Relaxed surfaces of TiO2 (Pbcn)

Miller indices refer to the conventional cell with roughly a = 4.5 Å, b = 5.5 Å, c = 4.9 Å. A slab's termination, or an adsorbate's site, needn't be the most stable one. Unless it was free, the lattice is the bulk crystal's, which may come from another functional.

A (111) slab (32 O and 16 Ti atoms), relaxed in r2SCAN+rVV10:
48
Lattice="6.6668 0 0 3.0877 6.4246 0 0 0 25.6642" pbc="T T F"
O 5.257 0.87 7.424
O 2.703 0.635 7.751
O 3.687 5.27 7.797
O 7.386 4.835 8.298
Ti 3.976 1.822 8.397
O 5.411 3.289 8.43
Ti 5.438 5.385 8.369
Ti 8.915 6.037 8.562
Ti 7.19 3.01 9.017
O 2.47 2.947 9.188
O 7.063 1.114 9.427
O 4.449 0.849 9.844
O 5.283 5.563 10.204
O 2.673 5.338 10.506
O 7.155 3.549 10.745
Ti 0.832 0.42 11.109
Ti 2.488 3.626 11.069
O 4.326 3.164 11.292
O 2.314 1.533 11.489
Ti 4.157 1.118 11.696
Ti 5.631 4.436 11.736
O 6.107 1.191 12.085
O 7.083 5.792 12.302
O 4.447 5.588 12.654
O 2.22 3.821 13.01
O 6.251 3.617 13.362
O 4.139 1.794 13.579
Ti 7.702 4.973 13.928
Ti 6.089 1.866 13.969
O 1.265 1.451 14.175
O 9.008 6.244 14.373
Ti 2.747 2.564 14.555
Ti 4.179 5.783 14.596
O 6.179 5.86 14.919
O 3.994 4.071 15.158
O 8.051 3.846 15.46
O 5.797 2.135 15.82
O 3.183 1.871 16.237
O 1.109 0.038 16.477
Ti 6.144 6.399 16.647
Ti 4.418 3.371 17.102
O 7.923 6.12 17.235
Ti 6.27 1.163 17.267
Ti 7.896 4.024 17.295
O 5.948 4.574 17.366
O 7.542 2.35 17.913
O 2.98 4.139 17.867
O 4.989 2.114 18.24

A (021) slab (40 O and 20 Ti atoms), relaxed in r2SCAN+rVV10:
60
Lattice="4.5371 0 0 0 11.2102 0 0 0 25.9403" pbc="T T F"
O 2.849 3.382 7.256
O 3.956 8.987 7.256
O 3.246 0.615 7.353
O 3.559 6.22 7.353
Ti 2.475 4.972 8.088
Ti 4.331 10.577 8.088
Ti 2.387 1.936 8.33
Ti 4.418 7.541 8.33
O 1 0.677 8.893
O 1.123 3.504 8.933
O 1.269 6.282 8.893
O 1.146 9.109 8.933
O 3.318 4.926 9.748
O 3.488 10.531 9.748
O 3.478 2.1 9.804
O 3.328 7.705 9.804
Ti 0.066 3.62 10.337
Ti 2.202 9.225 10.337
Ti 0.037 0.634 10.778
Ti 2.232 6.239 10.778
O 1.049 2.152 11.32
O 1.22 7.757 11.32
O 1.042 4.936 11.394
O 1.226 10.541 11.394
O 3.317 0.754 12.184
O 3.491 3.591 12.175
O 3.488 6.359 12.184
O 3.315 9.196 12.175
Ti 2.31 2.309 12.753
Ti 4.496 7.914 12.753
Ti 0.041 4.857 13.187
Ti 2.227 10.462 13.187
O 1.22 0.807 13.756
O 1.222 3.575 13.766
O 1.049 6.412 13.756
O 1.046 9.18 13.766
O 3.311 2.23 14.546
O 3.495 7.835 14.546
O 3.317 5.014 14.62
O 3.488 10.62 14.62
Ti 4.5 0.927 15.162
Ti 2.305 6.532 15.162
Ti 2.335 3.546 15.603
Ti 4.471 9.151 15.603
O 1.209 5.066 16.136
O 1.059 10.671 16.136
O 1.05 2.24 16.192
O 1.219 7.846 16.192
O 3.537 0.884 17.047
O 3.392 3.662 17.007
O 3.268 6.489 17.047
O 3.414 9.267 17.007
Ti 0.119 5.23 17.61
Ti 2.15 10.835 17.61
Ti 0.206 2.194 17.852
Ti 2.062 7.799 17.852
O 1.291 0.946 18.588
O 0.978 6.551 18.588
O 0.581 3.784 18.684
O 1.688 9.389 18.684

A (010) slab (16 O and 8 Ti atoms), relaxed in r2SCAN+rVV10:
24
Lattice="4.5371 0 0 0 4.8848 0 0 0 24.4057" pbc="T T F"
O 1.118 2.629 7.304
O 3.419 4.698 7.304
Ti 0 1.221 7.881
Ti 2.269 3.664 8.336
O 1.218 0.326 8.854
O 3.32 2.117 8.854
O 1.213 2.806 10.072
O 3.324 4.521 10.072
Ti 2.269 1.221 10.473
Ti 0 3.664 11.19
O 1.044 0.383 11.577
O 3.493 2.059 11.577
O 1.044 2.825 12.828
O 3.493 4.502 12.828
Ti 0 1.221 13.215
Ti 2.269 3.664 13.932
O 1.213 0.364 14.334
O 3.324 2.078 14.334
O 1.218 2.768 15.552
O 3.32 4.559 15.552
Ti 2.269 1.221 16.07
Ti 0 3.664 16.525
O 1.118 0.187 17.102
O 3.419 2.255 17.102

A (110) slab (24 O and 12 Ti atoms), relaxed in r2SCAN+rVV10:
36
Lattice="4.8848 0 0 0 7.128 0 0 0 24.1237" pbc="T T F"
O 2.154 0.166 7.44
O 0.288 3.73 7.44
O 4.49 1.123 8.073
O 2.837 4.687 8.073
Ti 3.795 2.908 8.257
Ti 3.532 6.472 8.257
O 2.028 2.404 8.918
O 0.414 5.968 8.918
Ti 1.235 0.72 8.954
Ti 1.207 4.284 8.954
O 4.504 3.364 9.843
O 2.823 6.928 9.843
O 0.393 0.828 10.84
O 2.05 4.392 10.84
Ti 3.6 3.528 11.621
Ti 3.727 7.092 11.621
O 2.832 1.836 11.657
O 4.495 5.4 11.657
Ti 1.158 1.388 12.503
O 0.39 3.081 12.467
Ti 1.284 4.952 12.503
O 2.052 6.645 12.467
O 4.492 0.525 13.284
O 2.835 4.089 13.284
O 2.062 1.552 14.281
O 0.381 5.116 14.281
Ti 3.649 0.632 15.17
O 4.47 2.512 15.206
Ti 3.678 4.196 15.17
O 2.857 6.076 15.206
Ti 1.353 2.008 15.867
Ti 1.089 5.572 15.867
O 0.395 0.229 16.05
O 2.048 3.793 16.05
O 2.73 1.186 16.684
O 4.597 4.75 16.684

A (111) slab (48 O and 24 Ti atoms), relaxed in r2SCAN+rVV10 with the first 26 atoms held:
72
Lattice="6.6668 0 0 3.0877 6.4246 0 0 0 31.3536" pbc="T T F"
O 4.458 5.583 12.625
O 2.209 3.826 13.039
O 6.248 3.62 13.38
O 4.127 1.788 13.588
Ti 6.018 1.889 14.043
Ti 7.562 5.101 14.043
O 1.242 1.439 14.165
O 9.004 6.249 14.344
Ti 2.684 2.587 14.466
Ti 4.228 5.8 14.466
O 6.119 5.9 14.92
O 3.998 4.069 15.129
O 8.037 3.863 15.47
O 5.788 2.105 15.884
O 3.16 1.9 16.225
O 1.039 0.068 16.433
Ti 2.93 0.169 16.888
Ti 4.474 3.381 16.888
O 7.909 6.144 17.01
O 5.916 4.529 17.188
Ti 6.263 0.867 17.31
Ti 7.807 4.08 17.31
O 3.032 4.18 17.765
O 7.577 2.349 17.974
O 4.949 2.143 18.314
O 2.7 0.385 18.729
O 5.276 0.86 7.42
O 2.729 0.62 7.749
O 3.706 5.26 7.793
O 7.412 4.83 8.302
Ti 3.987 1.824 8.388
O 5.447 3.278 8.415
Ti 5.454 5.366 8.369
Ti 8.938 6.037 8.558
Ti 7.246 3.009 8.999
O 2.494 2.937 9.174
O 7.079 1.111 9.421
O 4.463 0.846 9.838
O 5.299 5.551 10.201
O 2.683 5.332 10.515
O 7.178 3.54 10.746
Ti 0.831 0.436 11.107
Ti 2.493 3.643 11.148
O 4.338 3.164 11.303
O 2.326 1.537 11.489
Ti 4.186 1.1 11.671
Ti 5.689 4.392 11.697
O 6.106 1.202 12.084
O 7.08 5.786 12.299
O 6.745 0.182 19.055
O 7.718 4.767 19.269
Ti 1.469 1.577 19.657
Ti 2.972 4.868 19.683
O 4.833 4.432 19.865
O 2.821 2.805 20.05
Ti 4.666 2.326 20.206
Ti 6.327 5.533 20.246
O 6.647 2.429 20.607
O 4.475 0.637 20.838
O 1.859 0.418 21.152
O 2.695 5.122 21.516
O 6.746 4.857 21.933
O 4.664 3.032 22.179
Ti 6.579 2.96 22.355
Ti 7.975 6.357 22.796
O 1.711 2.691 22.938
Ti 1.704 0.603 22.984
Ti 3.171 4.144 22.966
O 6.413 1.139 23.052
O 3.452 0.708 23.56
O 4.429 5.349 23.605
O 8.549 5.109 23.934
